Relaxed crystal structures

BeSe (P63/mmc), relaxed in r2SCANh:
{"group": "P6_3/mmc", "cell": {"a": 3.508, "c": 5.541}, "sites": [["Be", "2a", 0, 0, 0], ["Se", "2c", "1/3", "2/3", 0.25]]}

Be15PtSe16 (C2/m), relaxed in r2SCANh:
{"group": "C2/m", "cell": {"a": 15.754, "b": 7.232, "c": 11.879, "beta": 98.48}, "sites": [["Pt", "2a", 0, 0, 0], ["Be", "2b", 0, 0.5, 0], ["Be", "4e", 0.25, 0.25, 0], ["Be", "2c", 0, 0, 0.5], ["Be", "2d", 0, 0.5, 0.5], ["Be", "4f", 0.25, 0.25, 0.5], ["Be", "4i", 0.1826, 0, 0.2675], ["Be", "4i", 0.6826, 0, 0.2714], ["Be", "8j", 0.4297, 0.2492, 0.264], ["Se", "4i", 0.2304, 0, 0.119], ["Se", "4i", 0.7228, 0, 0.1183], ["Se", "8j", 0.4443, 0.2405, 0.0957], ["Se", "4i", 0.4061, 0, 0.3615], ["Se", "4i", 0.9076, 0, 0.3599], ["Se", "8j", 0.1532, 0.2487, 0.3647]]}

BeSe (C2/m), relaxed in r2SCANh:
{"group": "C2/m", "cell": {"a": 7.315, "b": 3.601, "c": 11.945, "beta": 97.97}, "sites": [["Be", "2a", 0, 0, 0], ["Be", "2c", 0, 0, 0.5], ["Be", "4i", 0.1577, 0.5, 0.2335], ["Se", "4i", 0.209, 0, 0.135], ["Se", "4i", 0.5834, 0, 0.391]]}

Be15PtSe16 (C2/m), relaxed in r2SCANh:
{"group": "I2/m", "cell": {"a": 12.947, "b": 7.119, "c": 12.443, "beta": 70.41}, "sites": [["Pt", "2a", 0, 0, 0], ["Be", "2b", 0, 0.5, 0], ["Be", "2d", 0.5, 0, 0], ["Be", "2c", 0.5, 0.5, 0], ["Be", "4e", 0.25, 0.25, 0.25], ["Be", "4f", 0.25, 0.25, 0.75], ["Be", "8j", 0.2773, 0.2539, 0.0098], ["Be", "4i", -0.0093, 0, 0.2063], ["Be", "4i", 0.5152, 0, 0.2903], ["Se", "4i", 0.1687, 0, 0.1485], ["Se", "4i", 0.6691, 0, 0.1354], ["Se", "4i", 0.6583, 0, 0.6079], ["Se", "4i", 0.156, 0, 0.6369], ["Se", "8j", 0.3977, 0.249, 0.1011], ["Se", "8j", 0.9163, 0.2595, 0.1277]]}

Be11PtSe12 (Fdd2), relaxed in r2SCAN:
{"group": "Fdd2", "cell": {"a": 18.323, "b": 12.338, "c": 20.469}, "sites": [["Pt", "8a", 0, 0, -0.0028], ["Be", "8a", 0, 0, 0.155], ["Be", "8a", 0, 0, 0.2663], ["Be", "8a", 0, 0, 0.4207], ["Be", "8a", 0, 0, 0.6731], ["Be", "8a", 0, 0, 0.8248], ["Be", "16b", 0.0693, 0.3336, 0.0173], ["Be", "16b", 0.0648, 0.2317, 0.1641], ["Be", "16b", 0.0811, 0.2564, 0.3852], ["Se", "16b", 0.1808, 0.3266, 0.0026], ["Se", "16b", 0.1767, 0.1776, 0.1559], ["Se", "16b", 0.1698, 0.182, 0.3353], ["Se", "16b", 0.2427, 0.1001, 0.4817], ["Se", "16b", 0.2372, 0.0875, 0.6699], ["Se", "16b", 0.2366, 0.1024, 0.8571]]}

Be11PtSe12 (Pmna), relaxed in r2SCANh:
{"group": "Pmna", "cell": {"a": 30.359, "b": 5.348, "c": 5.283}, "sites": [["Pt", "2a", 0, 0, 0], ["Be", "2b", 0.5, 0, 0], ["Be", "4e", 0.2083, 0, 0], ["Be", "4e", 0.3739, 0, 0], ["Be", "4f", 0.1253, 0.5, 0], ["Be", "4f", 0.291, 0.5, 0], ["Be", "4f", 0.4439, 0.5, 0], ["Se", "4h", 0, 0.3299, 0.2907], ["Se", "8i", 0.1673, 0.2535, 0.2518], ["Se", "8i", 0.0844, 0.7646, 0.2405], ["Se", "4g", 0.25, 0.7515, 0.25]]}

BeSe (Pmna), relaxed in r2SCANh:
{"group": "Pmna", "cell": {"a": 30.384, "b": 5.255, "c": 5.269}, "sites": [["Be", "2a", 0, 0, 0], ["Be", "2b", 0.5, 0, 0], ["Be", "4e", 0.2081, 0, 0], ["Be", "4e", 0.3747, 0, 0], ["Be", "4f", 0.1242, 0.5, 0], ["Be", "4f", 0.2915, 0.5, 0], ["Be", "4f", 0.4446, 0.5, 0], ["Se", "4h", 0, 0.3061, 0.2605], ["Se", "8i", 0.1666, 0.2525, 0.2502], ["Se", "8i", 0.0826, 0.767, 0.242], ["Se", "4g", 0.25, 0.7512, 0.25]]}

Be11NiSe12 (Fdd2), relaxed in r2SCANh:
{"group": "Fdd2", "cell": {"a": 12.894, "b": 11.485, "c": 20.616}, "sites": [["Ni", "8a", 0, 0, 0.0006], ["Be", "8a", 0, 0, 0.164], ["Be", "8a", 0, 0, 0.3362], ["Be", "8a", 0, 0, 0.5048], ["Be", "8a", 0, 0, 0.6616], ["Be", "8a", 0, 0, 0.8254], ["Be", "16b", -0.0332, 0.2514, -0.008], ["Be", "16b", -0.042, 0.2595, 0.1791], ["Be", "16b", -0.017, 0.2858, 0.3389], ["Se", "16b", 0.1824, 0.1095, 0], ["Se", "16b", 0.1712, 0.1251, 0.1624], ["Se", "16b", 0.1759, 0.1035, 0.3353], ["Se", "16b", 0.1717, 0.1375, 0.4971], ["Se", "16b", 0.1787, 0.1226, 0.6695], ["Se", "16b", 0.1706, 0.139, 0.8333]]}

Be11NiSe12 (Fdd2), relaxed in HSEsol:
{"group": "Fdd2", "cell": {"a": 12.128, "b": 11.005, "c": 20.906}, "sites": [["Ni", "8a", 0, 0, 0.0001], ["Be", "8a", 0, 0, 0.1674], ["Be", "8a", 0, 0, 0.3332], ["Be", "8a", 0, 0, 0.5022], ["Be", "8a", 0, 0, 0.6673], ["Be", "8a", 0, 0, 0.8318], ["Be", "16b", -0.0044, 0.2504, -0.0003], ["Be", "16b", -0.0036, 0.2525, 0.1666], ["Be", "16b", -0.0035, 0.2516, 0.3343], ["Se", "16b", 0.1711, 0.1232, 0.0002], ["Se", "16b", 0.1648, 0.1243, 0.1644], ["Se", "16b", 0.1651, 0.1208, 0.3351], ["Se", "16b", 0.166, 0.1269, 0.4999], ["Se", "16b", 0.1676, 0.1226, 0.6676], ["Se", "16b", 0.1674, 0.1259, 0.8331]]}

Be11RhSe12 (C2), relaxed in r2SCANh:
{"group": "C2", "cell": {"a": 11.672, "b": 25.786, "c": 7.468, "beta": 129.19}, "sites": [["Be", "2a", 0, 0, 0], ["Be", "2a", 0, 0.117, 0], ["Be", "2a", 0, 0.2624, 0], ["Be", "2a", 0, 0.6725, 0], ["Be", "2a", 0, 0.8023, 0], ["Be", "2b", 0, 0.0035, 0.5], ["Be", "2b", 0, 0.3353, 0.5], ["Be", "2b", 0, 0.4945, 0.5], ["Be", "2b", 0, 0.6828, 0.5], ["Be", "2b", 0, 0.8841, 0.5], ["Be", "4c", 0.1534, 0.5898, 0.9219], ["Be", "4c", 0.175, 0.4319, 0.9463], ["Be", "4c", 0.1842, 0.2018, 0.1607], ["Be", "4c", 0.1973, 0.779, 0.4567], ["Be", "4c", 0.2299, 0.5802, 0.4677], ["Be", "4c", 0.2488, 0.4118, 0.5298], ["Rh", "2a", 0, 0.4631, 0], ["Rh", "2b", 0, 0.2012, 0.5], ["Se", "4c", 0.0111, 0.7221, 0.2462], ["Se", "4c", 0.0118, 0.1888, 0.202], ["Se", "4c", 0.0208, 0.3832, 0.2576], ["Se", "4c", 0.0211, 0.5311, 0.2542], ["Se", "4c", 0.0359, 0.0506, 0.2721], ["Se", "4c", 0.0653, 0.8535, 0.2889], ["Se", "4c", 0.1744, 0.2752, 0.6685], ["Se", "4c", 0.1817, 0.944, 0.6812], ["Se", "4c", 0.1943, 0.6256, 0.7024], ["Se", "4c", 0.2254, 0.2836, 0.195], ["Se", "4c", 0.229, 0.6302, 0.2255], ["Se", "4c", 0.2355, 0.9612, 0.2129]]}

Be11PdSe12 (P321), relaxed in r2SCAN:
{"group": "P321", "cell": {"a": 11.147, "c": 12.066}, "sites": [["Pd", "3e", 0.3154, 0, 0], ["Be", "3e", 0.5798, 0, 0], ["Be", "3f", 0.2927, 0, 0.5], ["Be", "3f", 0.5752, 0, 0.5], ["Be", "1a", 0, 0, 0], ["Be", "1b", 0, 0, 0.5], ["Be", "2c", 0, 0, 0.3252], ["Be", "2d", "1/3", "2/3", 1.11], ["Be", "2d", "1/3", "2/3", 0.3703], ["Be", "2d", "1/3", "2/3", 0.6025], ["Be", "2d", "1/3", "2/3", 0.847], ["Be", "6g", 0.2342, 0.1059, 0.2031], ["Be", "6g", 0.5498, -0.007, 0.2637], ["Se", "6g", 0.4432, 0.2843, 0.1445], ["Se", "6g", 0.1087, 0.9085, 0.1207], ["Se", "6g", 0.4085, 0.8832, 0.1179], ["Se", "6g", 0.1687, 0.7217, 0.3721], ["Se", "6g", 0.5092, 0.1157, 0.3875], ["Se", "6g", 0.2124, 0.1073, 0.3853]]}

CuBe11Se12 (Fdd2), relaxed in r2SCANh:
{"group": "Fdd2", "cell": {"a": 20.256, "b": 10.623, "c": 17.635}, "sites": [["Cu", "8a", 0, 0, 0.0057], ["Be", "8a", 0, 0, 0.1439], ["Be", "8a", 0, 0, 0.3294], ["Be", "8a", 0, 0, 0.5051], ["Be", "8a", 0, 0, 0.6748], ["Be", "8a", 0, 0, 0.8324], ["Be", "16b", -0.0675, 0.2013, -0.0292], ["Be", "16b", -0.0528, 0.198, 0.1904], ["Be", "16b", -0.0709, 0.3041, 0.3587], ["Se", "16b", 0.25, 0.0821, 0.0061], ["Se", "16b", 0.166, 0.2455, 0.1606], ["Se", "16b", 0.2418, 0.0648, 0.331], ["Se", "16b", 0.1712, 0.234, 0.4863], ["Se", "16b", 0.249, 0.0908, 0.6649], ["Se", "16b", 0.1703, 0.2572, 0.8409]]}

ZnBe15Se16 (C2/m), relaxed in r2SCAN:
{"group": "I2/m", "cell": {"a": 12.359, "b": 7.017, "c": 12.054, "beta": 83.07}, "sites": [["Zn", "2a", 0, 0, 0], ["Be", "2b", 0, 0.5, 0], ["Be", "2d", 0.5, 0, 0], ["Be", "2c", 0.5, 0.5, 0], ["Be", "4e", 0.25, 0.25, 0.25], ["Be", "4f", 0.25, 0.25, 0.75], ["Be", "8j", 0.2893, 0.2838, -0.0029], ["Be", "4i", -0.0088, 0, 0.2268], ["Be", "4i", 0.5321, 0, 0.2303], ["Se", "4i", 0.1671, 0, 0.1646], ["Se", "4i", 0.6881, 0, 0.1156], ["Se", "4i", 0.6696, 0, 0.5834], ["Se", "4i", 0.1538, 0, 0.6377], ["Se", "8j", 0.414, 0.2408, 0.1097], ["Se", "8j", 0.9251, 0.2647, 0.1482]]}

Be15PtSe16 (C2/m), relaxed in r2SCANh:
{"group": "I2/m", "cell": {"a": 13.003, "b": 7.08, "c": 12.775, "beta": 70.62}, "sites": [["Pt", "2a", 0, 0, 0], ["Be", "2b", 0, 0.5, 0], ["Be", "2d", 0.5, 0, 0], ["Be", "2c", 0.5, 0.5, 0], ["Be", "4e", 0.25, 0.25, 0.25], ["Be", "4f", 0.25, 0.25, 0.75], ["Be", "8j", 0.2176, 0.2334, 0.0148], ["Be", "4i", 0.0157, 0, 0.2847], ["Be", "4i", 0.4752, 0, 0.1973], ["Se", "4i", 0.1695, 0, 0.1447], ["Se", "4i", 0.6486, 0, 0.0908], ["Se", "4i", 0.6673, 0, 0.6375], ["Se", "4i", 0.1579, 0, 0.6687], ["Se", "8j", 0.4157, 0.2598, 0.1251], ["Se", "8j", 0.8855, 0.2602, 0.0898]]}

Be11CrSe12 (Fdd2), relaxed in r2SCANh:
{"group": "Fdd2", "cell": {"a": 13.47, "b": 12.715, "c": 21.889}, "sites": [["Cr", "8a", 0, 0, 0.0011], ["Be", "8a", 0, 0, 0.1962], ["Be", "8a", 0, 0, 0.3606], ["Be", "8a", 0, 0, 0.5015], ["Be", "8a", 0, 0, 0.6372], ["Be", "8a", 0, 0, 0.7637], ["Be", "16b", -0.0731, 0.2353, -0.0008], ["Be", "16b", -0.0818, 0.2131, 0.1653], ["Be", "16b", -0.0117, 0.3363, 0.3394], ["Se", "16b", 0.1797, 0.1123, 0.0054], ["Se", "16b", 0.1737, 0.1155, 0.1712], ["Se", "16b", 0.165, 0.1126, 0.3286], ["Se", "16b", 0.1734, 0.132, 0.4975], ["Se", "16b", 0.1683, 0.1474, 0.6704], ["Se", "16b", 0.1692, 0.1486, 0.8308]]}

Be11GeSe12 (P-31m), relaxed in r2SCAN:
{"group": "P-31m", "cell": {"a": 6.23, "c": 28.44}, "sites": [["Ge", "2e", 0, 0, 0.1368], ["Be", "1a", 0, 0, 0], ["Be", "1b", 0, 0, 0.5], ["Be", "2e", 0, 0, 0.3123], ["Be", "2e", 0, 0, 0.4273], ["Be", "2c", "1/3", "2/3", 0], ["Be", "2d", "1/3", "2/3", 0.5], ["Be", "4h", "1/3", "2/3", 0.0789], ["Be", "4h", "1/3", "2/3", 0.1674], ["Be", "4h", "1/3", "2/3", 0.3185], ["Se", "6k", 0.3333, 0, 0.0511], ["Se", "6k", 0.6648, 0, 0.1838], ["Se", "6k", 0.3333, 0, 0.3136], ["Se", "6k", 0.6668, 0, 0.4496]]}

Be15NiSe16 (C2/m), relaxed in r2SCANh:
{"group": "I2/m", "cell": {"a": 12.599, "b": 7.171, "c": 12.21, "beta": 72.98}, "sites": [["Ni", "2a", 0, 0, 0], ["Be", "2b", 0, 0.5, 0], ["Be", "2d", 0.5, 0, 0], ["Be", "2c", 0.5, 0.5, 0], ["Be", "4e", 0.25, 0.25, 0.25], ["Be", "4f", 0.25, 0.25, 0.75], ["Be", "8j", 0.2758, 0.2482, 0.0086], ["Be", "4i", -0.0231, 0, 0.207], ["Be", "4i", 0.5186, 0, 0.2886], ["Se", "4i", 0.1544, 0, 0.113], ["Se", "4i", 0.6603, 0, 0.1294], ["Se", "4i", 0.661, 0, 0.6266], ["Se", "4i", 0.1602, 0, 0.6329], ["Se", "8j", 0.3995, 0.2499, 0.1059], ["Se", "8j", 0.913, 0.2596, 0.1272]]}

BeSe (P2/m), relaxed in r2SCANh:
{"group": "P2/m", "cell": {"a": 7.352, "b": 3.556, "c": 10.039, "beta": 92.02}, "sites": [["Be", "1a", 0, 0, 0], ["Be", "1e", 0.5, 0.5, 0], ["Be", "1f", 0, 0.5, 0.5], ["Be", "1g", 0.5, 0, 0.5], ["Be", "2m", 0.2271, 0, 0.1846], ["Be", "2n", 0.2661, 0.5, 0.7169], ["Se", "2m", 0.0376, 0, 0.7231], ["Se", "2m", 0.4733, 0, 0.7934], ["Se", "2n", 0.2108, 0.5, 0.0342], ["Se", "2n", 0.2935, 0.5, 0.4969]]}
